Relaxed structures from a DFT study of Mn at the Σ13 (510)[001] symmetric tilt grain boundary in fcc Cu

They can include metastable forms and reference structures, such as a clean host or a free molecule. Learned potentials proposed many of the starting structures, and made any amorphous part.

A slab (203 Cu and 1 Mn atoms, net moment 4.3 μB), relaxed in r2SCAN with the first 36 atoms held:
204
Lattice="10.727 0 0 0 9.1162 0 0 0 36.42" pbc="T T F"
Cu 0.897 6.409 17.013
Cu 4.473 6.409 17.013
Cu 8.048 6.409 17.013
Cu 2.685 8.138 17.146
Cu 6.261 8.138 17.146
Cu 9.836 8.138 17.146
Cu 0.897 0.931 17.391
Cu 4.473 0.931 17.391
Cu 8.048 0.931 17.391
Cu 2.685 2.721 17.74
Cu 6.261 2.721 17.74
Cu 9.836 2.721 17.74
Cu 2.685 0.624 18.911
Cu 6.261 0.624 18.911
Cu 9.836 0.624 18.911
Cu 0.897 4.307 18.859
Cu 4.473 4.307 18.859
Cu 8.048 4.307 18.859
Cu 2.685 6.146 18.915
Cu 6.261 6.146 18.915
Cu 9.836 6.146 18.915
Cu 0.897 7.982 18.912
Cu 4.473 7.982 18.912
Cu 8.048 7.982 18.912
Cu 2.685 2.747 20.052
Cu 6.261 2.747 20.052
Cu 9.836 2.747 20.052
Cu 0.897 0.942 20.418
Cu 4.473 0.942 20.418
Cu 8.048 0.942 20.418
Cu 2.685 8.139 20.676
Cu 6.261 8.139 20.676
Cu 9.836 8.139 20.676
Cu 0.897 6.412 20.809
Cu 4.473 6.412 20.809
Cu 8.048 6.412 20.809
Cu 0.904 8.71 6.458
Cu 4.487 8.663 6.469
Cu 8.047 8.662 6.469
Cu 2.716 1.254 6.78
Cu 6.267 1.25 6.78
Cu 9.818 1.253 6.779
Cu 0.903 2.969 7.051
Cu 4.497 2.984 7.099
Cu 8.037 2.984 7.098
Cu 2.713 4.734 7.379
Cu 6.267 4.734 7.425
Cu 9.82 4.734 7.377
Cu 0.905 6.505 7.667
Cu 4.485 6.485 7.707
Cu 8.049 6.485 7.707
Cu 2.692 8.216 8.047
Cu 9.842 8.216 8.046
Cu 6.267 8.199 8.055
Cu 0.904 0.909 8.47
Cu 4.495 0.889 8.477
Cu 8.04 0.888 8.476
Cu 2.717 2.644 8.805
Cu 9.817 2.643 8.803
Cu 6.268 2.662 8.817
Mn 0.903 4.41 9.108
Cu 4.475 4.416 9.13
Cu 8.06 4.417 9.129
Cu 2.713 6.174 9.463
Cu 6.267 6.151 9.473
Cu 9.822 6.174 9.462
Cu 0.904 7.893 9.827
Cu 4.49 7.906 9.841
Cu 8.045 7.905 9.841
Cu 2.694 0.533 10.207
Cu 6.268 0.543 10.217
Cu 9.841 0.532 10.206
Cu 0.903 2.281 10.576
Cu 4.483 2.301 10.572
Cu 8.05 2.301 10.572
Cu 2.709 4.045 10.921
Cu 6.267 4.048 10.91
Cu 9.826 4.044 10.92
Cu 4.482 5.787 11.24
Cu 8.051 5.787 11.24
Cu 0.903 5.8 11.254
Cu 2.694 7.537 11.583
Cu 6.266 7.535 11.585
Cu 9.839 7.537 11.583
Cu 0.902 0.173 11.957
Cu 4.479 0.184 11.958
Cu 8.052 0.184 11.958
Cu 2.692 1.943 12.331
Cu 6.265 1.947 12.335
Cu 9.838 1.942 12.331
Cu 0.901 3.7 12.674
Cu 4.484 3.7 12.69
Cu 8.045 3.7 12.69
Cu 2.691 5.443 13.009
Cu 6.264 5.443 13.009
Cu 9.837 5.444 13.009
Cu 0.901 7.18 13.344
Cu 4.477 7.178 13.336
Cu 8.051 7.178 13.335
Cu 2.688 8.922 13.688
Cu 6.263 8.922 13.69
Cu 9.839 8.922 13.689
Cu 0.9 1.591 14.062
Cu 4.476 1.591 14.067
Cu 8.051 1.591 14.067
Cu 2.686 3.384 14.445
Cu 9.84 3.384 14.444
Cu 6.263 3.384 14.455
Cu 0.899 5.124 14.798
Cu 4.475 5.127 14.802
Cu 8.05 5.127 14.802
Cu 2.687 6.802 15.113
Cu 6.262 6.802 15.113
Cu 9.838 6.802 15.113
Cu 0.898 8.533 15.43
Cu 4.474 8.531 15.428
Cu 8.05 8.531 15.427
Cu 2.686 1.22 15.745
Cu 6.262 1.22 15.746
Cu 9.838 1.22 15.745
Cu 0.898 3.084 16.151
Cu 4.471 3.086 16.153
Cu 8.051 3.086 16.153
Cu 2.684 4.819 16.666
Cu 6.26 4.819 16.668
Cu 9.837 4.819 16.666
Cu 2.684 4.826 21.164
Cu 6.26 4.825 21.164
Cu 9.836 4.826 21.164
Cu 0.898 3.094 21.657
Cu 4.473 3.093 21.658
Cu 8.049 3.093 21.658
Cu 2.685 1.238 22.054
Cu 6.261 1.238 22.054
Cu 9.836 1.238 22.054
Cu 0.898 8.541 22.382
Cu 4.474 8.541 22.383
Cu 8.049 8.541 22.383
Cu 2.685 6.807 22.714
Cu 6.261 6.807 22.714
Cu 9.836 6.807 22.714
Cu 0.897 5.131 23.021
Cu 4.473 5.13 23.021
Cu 8.048 5.13 23.021
Cu 2.686 3.392 23.365
Cu 6.261 3.393 23.365
Cu 9.837 3.392 23.365
Cu 0.898 1.601 23.74
Cu 4.474 1.601 23.741
Cu 8.05 1.601 23.741
Cu 2.687 8.938 24.112
Cu 6.263 8.938 24.113
Cu 9.838 8.938 24.112
Cu 0.899 7.186 24.48
Cu 4.475 7.186 24.48
Cu 8.051 7.186 24.48
Cu 2.688 5.442 24.822
Cu 6.263 5.441 24.822
Cu 9.839 5.441 24.822
Cu 0.9 3.707 25.139
Cu 4.476 3.707 25.139
Cu 8.052 3.707 25.139
Cu 2.688 1.966 25.476
Cu 6.264 1.966 25.476
Cu 9.84 1.966 25.476
Cu 0.9 0.204 25.845
Cu 4.476 0.204 25.845
Cu 8.052 0.204 25.845
Cu 2.689 7.545 26.219
Cu 6.264 7.545 26.219
Cu 9.84 7.545 26.219
Cu 0.9 5.792 26.582
Cu 4.476 5.792 26.582
Cu 8.052 5.792 26.582
Cu 2.688 4.057 26.928
Cu 6.264 4.057 26.928
Cu 9.84 4.057 26.928
Cu 0.901 2.326 27.253
Cu 4.476 2.326 27.253
Cu 8.052 2.326 27.253
Cu 2.688 0.57 27.579
Cu 6.263 0.57 27.579
Cu 9.839 0.57 27.579
Cu 0.9 7.915 27.934
Cu 4.476 7.915 27.934
Cu 8.051 7.915 27.934
Cu 2.687 6.1 28.362
Cu 6.262 6.1 28.363
Cu 9.838 6.1 28.363
Cu 0.899 4.377 28.699
Cu 4.475 4.377 28.7
Cu 8.051 4.377 28.7
Cu 2.688 2.634 28.969
Cu 6.263 2.635 28.969
Cu 9.839 2.634 28.968
Cu 0.9 0.898 29.286
Cu 4.476 0.898 29.286
Cu 8.051 0.898 29.286
Cu 2.688 8.278 29.612
Cu 6.263 8.278 29.612
Cu 9.839 8.278 29.612
Cu 0.899 6.572 29.936
Cu 4.475 6.572 29.936
Cu 8.051 6.572 29.936

A slab (203 Cu and 1 Mn atoms, net moment 4.2 μB), relaxed in r2SCAN with the first 36 atoms held:
204
Lattice="10.727 0 0 0 9.1162 0 0 0 36.42" pbc="T T F"
Cu 0.897 6.409 17.013
Cu 4.473 6.409 17.013
Cu 8.048 6.409 17.013
Cu 2.685 8.138 17.146
Cu 6.261 8.138 17.146
Cu 9.836 8.138 17.146
Cu 0.897 0.931 17.391
Cu 4.473 0.931 17.391
Cu 8.048 0.931 17.391
Cu 2.685 2.721 17.74
Cu 6.261 2.721 17.74
Cu 9.836 2.721 17.74
Cu 2.685 0.624 18.911
Cu 6.261 0.624 18.911
Cu 9.836 0.624 18.911
Cu 0.897 4.307 18.859
Cu 4.473 4.307 18.859
Cu 8.048 4.307 18.859
Cu 2.685 6.146 18.915
Cu 6.261 6.146 18.915
Cu 9.836 6.146 18.915
Cu 0.897 7.982 18.912
Cu 4.473 7.982 18.912
Cu 8.048 7.982 18.912
Cu 2.685 2.747 20.052
Cu 6.261 2.747 20.052
Cu 9.836 2.747 20.052
Cu 0.897 0.942 20.418
Cu 4.473 0.942 20.418
Cu 8.048 0.942 20.418
Cu 2.685 8.139 20.676
Cu 6.261 8.139 20.676
Cu 9.836 8.139 20.676
Cu 0.897 6.412 20.809
Cu 4.473 6.412 20.809
Cu 8.048 6.412 20.809
Cu 0.894 8.694 6.464
Cu 4.489 8.694 6.464
Cu 8.055 8.659 6.473
Cu 2.692 1.284 6.769
Cu 6.282 1.255 6.779
Cu 9.828 1.254 6.78
Cu 0.879 2.981 7.092
Cu 4.504 2.982 7.093
Cu 8.055 2.988 7.099
Cu 2.691 4.703 7.367
Cu 6.283 4.725 7.415
Cu 9.825 4.725 7.414
Cu 0.884 6.482 7.66
Cu 4.499 6.484 7.661
Cu 8.054 6.481 7.709
Cu 2.692 8.237 8.024
Cu 6.268 8.212 8.054
Cu 9.842 8.211 8.053
Cu 0.9 0.91 8.472
Cu 4.483 0.911 8.472
Cu 8.055 0.891 8.477
Cu 2.692 2.669 8.806
Cu 6.285 2.652 8.815
Cu 9.826 2.652 8.815
Cu 0.879 4.394 9.113
Cu 4.505 4.394 9.115
Cu 8.056 4.417 9.135
Mn 2.692 6.146 9.44
Cu 6.261 6.154 9.464
Cu 9.85 6.154 9.464
Cu 0.886 7.921 9.836
Cu 4.498 7.921 9.836
Cu 8.055 7.896 9.836
Cu 2.692 0.536 10.203
Cu 6.277 0.547 10.214
Cu 9.833 0.546 10.213
Cu 0.9 2.299 10.568
Cu 4.482 2.3 10.568
Cu 8.055 2.307 10.576
Cu 2.691 4.025 10.916
Cu 6.271 4.046 10.91
Cu 9.839 4.046 10.91
Cu 0.887 5.78 11.246
Cu 4.495 5.781 11.247
Cu 8.054 5.787 11.236
Cu 2.691 7.549 11.598
Cu 6.27 7.537 11.583
Cu 9.839 7.536 11.582
Cu 0.899 0.189 11.959
Cu 4.481 0.189 11.959
Cu 8.054 0.184 11.958
Cu 2.689 1.937 12.335
Cu 6.267 1.947 12.334
Cu 9.839 1.947 12.334
Cu 0.898 3.697 12.684
Cu 4.48 3.697 12.684
Cu 8.052 3.701 12.685
Cu 2.688 5.441 12.998
Cu 6.272 5.441 13.012
Cu 9.832 5.44 13.012
Cu 0.898 7.179 13.334
Cu 4.479 7.179 13.334
Cu 8.052 7.178 13.334
Cu 2.688 8.925 13.699
Cu 6.265 8.922 13.69
Cu 9.838 8.923 13.689
Cu 0.899 1.591 14.068
Cu 4.476 1.591 14.068
Cu 8.051 1.591 14.068
Cu 2.687 3.384 14.444
Cu 6.264 3.384 14.448
Cu 9.838 3.383 14.448
Cu 0.899 5.127 14.797
Cu 4.474 5.127 14.797
Cu 8.051 5.126 14.806
Cu 2.686 6.8 15.11
Cu 6.263 6.802 15.112
Cu 9.838 6.802 15.112
Cu 0.898 8.53 15.427
Cu 4.475 8.53 15.427
Cu 8.05 8.53 15.428
Cu 2.686 1.222 15.749
Cu 6.262 1.22 15.747
Cu 9.837 1.22 15.747
Cu 0.898 3.087 16.151
Cu 4.473 3.087 16.151
Cu 8.049 3.086 16.153
Cu 2.685 4.819 16.665
Cu 6.259 4.819 16.668
Cu 9.837 4.819 16.668
Cu 2.685 4.825 21.163
Cu 6.26 4.825 21.163
Cu 9.836 4.826 21.163
Cu 0.898 3.093 21.657
Cu 4.473 3.093 21.657
Cu 8.049 3.093 21.657
Cu 2.685 1.238 22.054
Cu 6.261 1.238 22.054
Cu 9.837 1.238 22.054
Cu 0.898 8.541 22.383
Cu 4.473 8.541 22.383
Cu 8.049 8.541 22.383
Cu 2.685 6.807 22.713
Cu 6.26 6.807 22.714
Cu 9.836 6.807 22.714
Cu 0.897 5.13 23.021
Cu 4.473 5.13 23.021
Cu 8.048 5.13 23.021
Cu 2.686 3.392 23.365
Cu 6.261 3.392 23.365
Cu 9.837 3.392 23.364
Cu 0.898 1.601 23.741
Cu 4.474 1.601 23.741
Cu 8.05 1.602 23.741
Cu 2.687 8.938 24.112
Cu 6.263 8.938 24.112
Cu 9.838 8.938 24.112
Cu 0.9 7.186 24.48
Cu 4.475 7.186 24.48
Cu 8.051 7.186 24.48
Cu 2.688 5.442 24.822
Cu 6.263 5.441 24.822
Cu 9.839 5.441 24.822
Cu 0.9 3.707 25.139
Cu 4.476 3.707 25.139
Cu 8.052 3.707 25.139
Cu 2.689 1.966 25.476
Cu 6.264 1.966 25.476
Cu 9.84 1.966 25.476
Cu 0.9 0.204 25.845
Cu 4.476 0.204 25.845
Cu 8.052 0.204 25.845
Cu 2.689 7.545 26.219
Cu 6.265 7.545 26.219
Cu 9.84 7.545 26.219
Cu 0.901 5.792 26.582
Cu 4.476 5.792 26.582
Cu 8.052 5.792 26.582
Cu 2.688 4.057 26.928
Cu 6.264 4.057 26.928
Cu 9.839 4.057 26.928
Cu 0.901 2.326 27.253
Cu 4.476 2.326 27.253
Cu 8.052 2.326 27.253
Cu 2.688 0.57 27.579
Cu 6.264 0.57 27.579
Cu 9.839 0.57 27.579
Cu 0.9 7.915 27.934
Cu 4.476 7.915 27.934
Cu 8.052 7.915 27.934
Cu 2.687 6.1 28.362
Cu 6.263 6.1 28.362
Cu 9.838 6.1 28.362
Cu 0.9 4.377 28.699
Cu 4.475 4.377 28.699
Cu 8.051 4.377 28.699
Cu 2.688 2.634 28.968
Cu 6.264 2.635 28.968
Cu 9.839 2.635 28.968
Cu 0.9 0.898 29.286
Cu 4.476 0.898 29.286
Cu 8.051 0.898 29.286
Cu 2.688 8.278 29.612
Cu 6.263 8.278 29.612
Cu 9.839 8.278 29.612
Cu 0.9 6.572 29.936
Cu 4.475 6.572 29.936
Cu 8.051 6.572 29.936

A slab (203 Cu and 1 Mn atoms, net moment 4.7 μB), relaxed in r2SCAN with the first 36 atoms held:
204
Lattice="10.727 0 0 0 9.1162 0 0 0 36.42" pbc="T T F"
Cu 0.897 6.409 17.013
Cu 4.473 6.409 17.013
Cu 8.048 6.409 17.013
Cu 2.685 8.138 17.146
Cu 6.261 8.138 17.146
Cu 9.836 8.138 17.146
Cu 0.897 0.931 17.391
Cu 4.473 0.931 17.391
Cu 8.048 0.931 17.391
Cu 2.685 2.721 17.74
Cu 6.261 2.721 17.74
Cu 9.836 2.721 17.74
Cu 2.685 0.624 18.911
Cu 6.261 0.624 18.911
Cu 9.836 0.624 18.911
Cu 0.897 4.307 18.859
Cu 4.473 4.307 18.859
Cu 8.048 4.307 18.859
Cu 2.685 6.146 18.915
Cu 6.261 6.146 18.915
Cu 9.836 6.146 18.915
Cu 0.897 7.982 18.912
Cu 4.473 7.982 18.912
Cu 8.048 7.982 18.912
Cu 2.685 2.747 20.052
Cu 6.261 2.747 20.052
Cu 9.836 2.747 20.052
Cu 0.897 0.942 20.418
Cu 4.473 0.942 20.418
Cu 8.048 0.942 20.418
Cu 2.685 8.139 20.676
Cu 6.261 8.139 20.676
Cu 9.836 8.139 20.676
Cu 0.897 6.412 20.809
Cu 4.473 6.412 20.809
Cu 8.048 6.412 20.809
Cu 8.055 8.635 6.482
Cu 0.881 8.68 6.484
Cu 4.503 8.681 6.484
Cu 6.307 1.238 6.793
Cu 9.804 1.236 6.793
Cu 2.692 1.261 6.79
Cu 0.852 2.93 7.104
Cu 4.531 2.931 7.105
Cu 8.056 2.999 7.113
Mn 2.691 4.775 7.179
Cu 6.254 4.727 7.423
Cu 9.857 4.728 7.423
Cu 0.851 6.521 7.736
Cu 4.533 6.521 7.736
Cu 8.055 6.467 7.722
Cu 2.692 8.193 8.04
Cu 6.29 8.22 8.086
Cu 9.82 8.219 8.085
Cu 0.899 0.885 8.492
Cu 4.485 0.886 8.492
Cu 8.056 0.9 8.497
Cu 2.692 2.668 8.798
Cu 6.277 2.657 8.831
Cu 9.833 2.656 8.831
Cu 0.912 4.415 9.115
Cu 4.473 4.415 9.115
Cu 8.056 4.412 9.14
Cu 2.692 6.149 9.454
Cu 6.277 6.147 9.489
Cu 9.835 6.146 9.488
Cu 0.905 7.898 9.854
Cu 4.48 7.899 9.854
Cu 8.056 7.894 9.859
Cu 2.692 0.536 10.209
Cu 6.269 0.539 10.227
Cu 9.842 0.538 10.226
Cu 0.907 2.306 10.566
Cu 4.476 2.306 10.566
Cu 8.055 2.303 10.587
Cu 2.692 4.049 10.894
Cu 6.266 4.045 10.915
Cu 9.845 4.046 10.915
Cu 0.906 5.782 11.234
Cu 4.476 5.782 11.233
Cu 8.055 5.78 11.251
Cu 2.69 7.535 11.585
Cu 6.264 7.535 11.592
Cu 9.844 7.534 11.592
Cu 0.906 0.19 11.96
Cu 4.474 0.19 11.96
Cu 8.053 0.187 11.968
Cu 9.845 1.95 12.337
Cu 2.689 1.951 12.329
Cu 6.261 1.95 12.337
Cu 0.905 3.702 12.681
Cu 4.472 3.702 12.681
Cu 8.053 3.701 12.69
Cu 2.688 5.441 13.002
Cu 6.26 5.441 13.007
Cu 9.844 5.441 13.008
Cu 0.903 7.178 13.332
Cu 4.474 7.178 13.332
Cu 8.052 7.178 13.337
Cu 2.688 8.925 13.691
Cu 6.261 8.924 13.691
Cu 9.842 8.924 13.691
Cu 0.902 1.593 14.069
Cu 4.473 1.593 14.069
Cu 8.051 1.593 14.068
Cu 2.687 3.385 14.448
Cu 6.26 3.386 14.448
Cu 9.842 3.385 14.449
Cu 0.901 5.127 14.8
Cu 4.473 5.127 14.8
Cu 8.051 5.128 14.8
Cu 2.687 6.802 15.111
Cu 6.261 6.802 15.111
Cu 9.839 6.802 15.111
Cu 0.899 8.53 15.427
Cu 4.473 8.53 15.427
Cu 8.05 8.531 15.427
Cu 2.686 1.22 15.748
Cu 6.261 1.221 15.746
Cu 9.838 1.221 15.746
Cu 0.898 3.087 16.153
Cu 4.473 3.087 16.153
Cu 8.049 3.087 16.152
Cu 2.685 4.819 16.668
Cu 6.26 4.819 16.667
Cu 9.836 4.819 16.667
Cu 2.685 4.825 21.163
Cu 6.26 4.825 21.164
Cu 9.836 4.825 21.164
Cu 0.898 3.093 21.657
Cu 4.473 3.093 21.657
Cu 8.049 3.093 21.658
Cu 2.685 1.238 22.054
Cu 6.261 1.238 22.054
Cu 9.836 1.238 22.054
Cu 0.898 8.541 22.382
Cu 4.473 8.541 22.382
Cu 8.049 8.541 22.383
Cu 2.685 6.807 22.714
Cu 6.261 6.807 22.714
Cu 9.836 6.807 22.714
Cu 0.897 5.13 23.021
Cu 4.473 5.13 23.021
Cu 8.048 5.13 23.021
Cu 2.686 3.393 23.364
Cu 6.261 3.392 23.365
Cu 9.837 3.392 23.365
Cu 0.898 1.601 23.741
Cu 4.474 1.601 23.741
Cu 8.05 1.601 23.741
Cu 2.687 8.938 24.112
Cu 6.262 8.938 24.112
Cu 9.838 8.938 24.112
Cu 0.899 7.186 24.48
Cu 4.475 7.186 24.48
Cu 8.051 7.186 24.48
Cu 2.688 5.442 24.822
Cu 6.263 5.442 24.822
Cu 9.839 5.442 24.822
Cu 0.9 3.707 25.139
Cu 4.476 3.707 25.139
Cu 8.052 3.707 25.139
Cu 2.688 1.966 25.476
Cu 6.264 1.966 25.476
Cu 9.84 1.966 25.476
Cu 0.9 0.204 25.845
Cu 4.476 0.204 25.845
Cu 8.052 0.204 25.845
Cu 2.689 7.545 26.219
Cu 6.265 7.545 26.219
Cu 9.84 7.545 26.219
Cu 0.9 5.792 26.582
Cu 4.476 5.792 26.582
Cu 8.052 5.792 26.582
Cu 2.688 4.057 26.928
Cu 6.264 4.057 26.927
Cu 9.839 4.057 26.927
Cu 0.901 2.326 27.252
Cu 4.476 2.326 27.253
Cu 8.052 2.326 27.252
Cu 2.688 0.57 27.579
Cu 6.263 0.57 27.579
Cu 9.839 0.57 27.579
Cu 0.9 7.915 27.934
Cu 4.476 7.916 27.934
Cu 8.051 7.916 27.934
Cu 2.687 6.1 28.362
Cu 6.262 6.1 28.362
Cu 9.838 6.1 28.362
Cu 0.899 4.377 28.699
Cu 4.475 4.377 28.699
Cu 8.051 4.377 28.699
Cu 2.688 2.634 28.968
Cu 6.264 2.635 28.968
Cu 9.839 2.635 28.968
Cu 0.9 0.898 29.285
Cu 4.476 0.898 29.285
Cu 8.051 0.898 29.285
Cu 2.688 8.278 29.612
Cu 6.263 8.278 29.612
Cu 9.839 8.278 29.612
Cu 0.899 6.572 29.936
Cu 4.475 6.572 29.935
Cu 8.051 6.572 29.935

A slab (204 Cu and 1 Mn atoms, net moment 4.8 μB), relaxed in r2SCAN with the first 36 atoms held:
205
Lattice="10.727 0 0 0 9.1162 0 0 0 36.42" pbc="T T F"
Cu 0.897 6.409 17.013
Cu 4.473 6.409 17.013
Cu 8.048 6.409 17.013
Cu 2.685 8.138 17.146
Cu 6.261 8.138 17.146
Cu 9.836 8.138 17.146
Cu 0.897 0.931 17.391
Cu 4.473 0.931 17.391
Cu 8.048 0.931 17.391
Cu 2.685 2.721 17.74
Cu 6.261 2.721 17.74
Cu 9.836 2.721 17.74
Cu 2.685 0.624 18.911
Cu 6.261 0.624 18.911
Cu 9.836 0.624 18.911
Cu 0.897 4.307 18.859
Cu 4.473 4.307 18.859
Cu 8.048 4.307 18.859
Cu 2.685 6.146 18.915
Cu 6.261 6.146 18.915
Cu 9.836 6.146 18.915
Cu 0.897 7.982 18.912
Cu 4.473 7.982 18.912
Cu 8.048 7.982 18.912
Cu 2.685 2.747 20.052
Cu 6.261 2.747 20.052
Cu 9.836 2.747 20.052
Cu 0.897 0.942 20.418
Cu 4.473 0.942 20.418
Cu 8.048 0.942 20.418
Cu 2.685 8.139 20.676
Cu 6.261 8.139 20.676
Cu 9.836 8.139 20.676
Cu 0.897 6.412 20.809
Cu 4.473 6.412 20.809
Cu 8.048 6.412 20.809
Cu 0.903 8.668 6.487
Cu 4.479 8.668 6.487
Cu 8.054 8.668 6.486
Cu 2.691 1.254 6.797
Cu 6.267 1.254 6.797
Cu 9.842 1.254 6.797
Cu 0.903 2.987 7.112
Cu 4.479 2.987 7.112
Cu 8.055 2.987 7.112
Cu 2.691 4.728 7.43
Cu 6.267 4.728 7.429
Cu 9.842 4.728 7.429
Cu 0.903 6.478 7.715
Cu 4.478 6.478 7.715
Cu 8.054 6.477 7.714
Cu 2.69 8.205 8.065
Cu 6.266 8.205 8.065
Cu 9.842 8.205 8.065
Cu 0.903 0.899 8.486
Cu 4.479 0.899 8.486
Cu 8.055 0.9 8.486
Cu 2.691 2.662 8.823
Cu 6.267 2.662 8.823
Cu 9.843 2.662 8.823
Cu 0.904 4.414 9.139
Cu 4.48 4.414 9.139
Cu 8.055 4.414 9.138
Cu 2.692 6.151 9.475
Cu 6.268 6.151 9.474
Cu 9.843 6.151 9.474
Cu 0.903 7.897 9.841
Cu 4.48 7.897 9.841
Cu 8.055 7.897 9.84
Cu 2.692 0.539 10.216
Cu 6.268 0.539 10.215
Cu 9.842 0.539 10.215
Cu 0.903 2.304 10.576
Cu 4.479 2.304 10.576
Cu 8.055 2.304 10.575
Cu 2.692 4.048 10.915
Cu 6.268 4.049 10.914
Cu 9.843 4.049 10.914
Cu 0.903 5.786 11.241
Cu 4.48 5.786 11.241
Cu 8.055 5.786 11.24
Cu 2.691 7.536 11.582
Cu 6.267 7.535 11.582
Cu 9.842 7.535 11.582
Cu 0.901 0.186 11.957
Cu 4.478 0.185 11.957
Cu 8.053 0.185 11.956
Cu 2.689 1.948 12.334
Cu 6.266 1.948 12.334
Cu 9.84 1.948 12.334
Cu 0.901 3.703 12.684
Cu 4.477 3.703 12.685
Cu 8.053 3.703 12.685
Cu 2.689 5.445 13.006
Cu 6.265 5.444 13.008
Cu 9.84 5.444 13.008
Cu 0.9 7.179 13.333
Cu 4.477 7.179 13.333
Cu 8.052 7.179 13.334
Cu 2.688 8.923 13.687
Cu 6.264 8.923 13.687
Cu 9.839 8.923 13.688
Cu 0.899 1.592 14.065
Cu 4.476 1.592 14.065
Cu 8.051 1.591 14.066
Cu 2.687 3.386 14.446
Cu 6.263 3.385 14.448
Cu 9.839 3.385 14.448
Cu 0.9 5.128 14.8
Cu 4.475 5.128 14.8
Cu 8.051 5.127 14.801
Cu 2.687 6.803 15.111
Cu 6.262 6.803 15.112
Cu 9.838 6.803 15.112
Cu 0.899 8.531 15.426
Cu 4.474 8.531 15.426
Cu 8.05 8.531 15.427
Cu 2.686 1.221 15.744
Cu 6.262 1.22 15.745
Cu 9.837 1.22 15.745
Cu 0.898 3.086 16.151
Cu 4.473 3.086 16.151
Cu 8.049 3.085 16.151
Cu 2.685 4.819 16.666
Cu 6.26 4.819 16.667
Cu 9.836 4.819 16.666
Cu 2.684 4.825 21.168
Cu 6.26 4.826 21.163
Cu 9.835 4.826 21.163
Cu 0.899 3.094 21.658
Cu 4.472 3.095 21.657
Cu 8.049 3.094 21.656
Cu 2.685 1.238 22.056
Cu 6.26 1.238 22.055
Cu 9.837 1.238 22.055
Cu 0.898 8.542 22.385
Cu 4.473 8.541 22.384
Cu 8.049 8.541 22.382
Cu 2.685 6.81 22.711
Cu 6.26 6.807 22.713
Cu 9.837 6.807 22.713
Cu 0.897 5.13 23.022
Cu 4.473 5.131 23.023
Cu 8.048 5.13 23.022
Cu 2.686 3.392 23.372
Cu 6.261 3.392 23.363
Cu 9.838 3.392 23.362
Cu 0.899 1.605 23.742
Cu 4.473 1.605 23.742
Cu 8.049 1.602 23.739
Cu 2.687 8.939 24.115
Cu 6.262 8.939 24.112
Cu 9.838 8.938 24.112
Cu 0.899 7.186 24.483
Cu 4.475 7.186 24.483
Cu 8.051 7.187 24.477
Cu 2.687 5.446 24.816
Cu 6.262 5.442 24.822
Cu 9.839 5.442 24.821
Cu 0.898 3.709 25.143
Cu 4.477 3.708 25.142
Cu 8.051 3.705 25.134
Cu 2.688 1.964 25.489
Cu 6.265 1.966 25.476
Cu 9.839 1.965 25.476
Cu 0.9 0.206 25.842
Cu 4.476 0.207 25.843
Cu 8.052 0.205 25.845
Cu 2.689 7.548 26.218
Cu 6.267 7.548 26.217
Cu 9.839 7.548 26.217
Cu 0.896 5.791 26.589
Cu 4.481 5.79 26.589
Cu 8.053 5.792 26.574
Cu 2.688 4.056 26.92
Cu 6.268 4.052 26.927
Cu 9.835 4.053 26.926
Cu 0.902 2.322 27.256
Cu 4.476 2.323 27.256
Cu 8.052 2.323 27.256
Cu 2.689 0.565 27.593
Cu 6.263 0.571 27.581
Cu 9.841 0.571 27.581
Cu 0.896 7.929 27.934
Cu 4.482 7.929 27.934
Cu 8.052 7.919 27.934
Cu 2.688 6.14 28.327
Cu 6.276 6.109 28.353
Cu 9.828 6.109 28.353
Cu 0.863 4.361 28.728
Cu 4.511 4.362 28.728
Cu 8.051 4.38 28.698
Cu 2.688 2.636 29.009
Cu 6.271 2.628 28.979
Cu 9.831 2.627 28.979
Cu 0.904 0.902 29.3
Cu 4.472 0.901 29.3
Cu 8.051 0.9 29.29
Cu 2.689 8.268 29.645
Cu 6.265 8.286 29.616
Cu 9.838 8.287 29.616
Cu 0.88 6.556 29.947
Cu 4.495 6.556 29.947
Cu 8.051 6.581 29.94
Mn 2.686 4.758 30.48
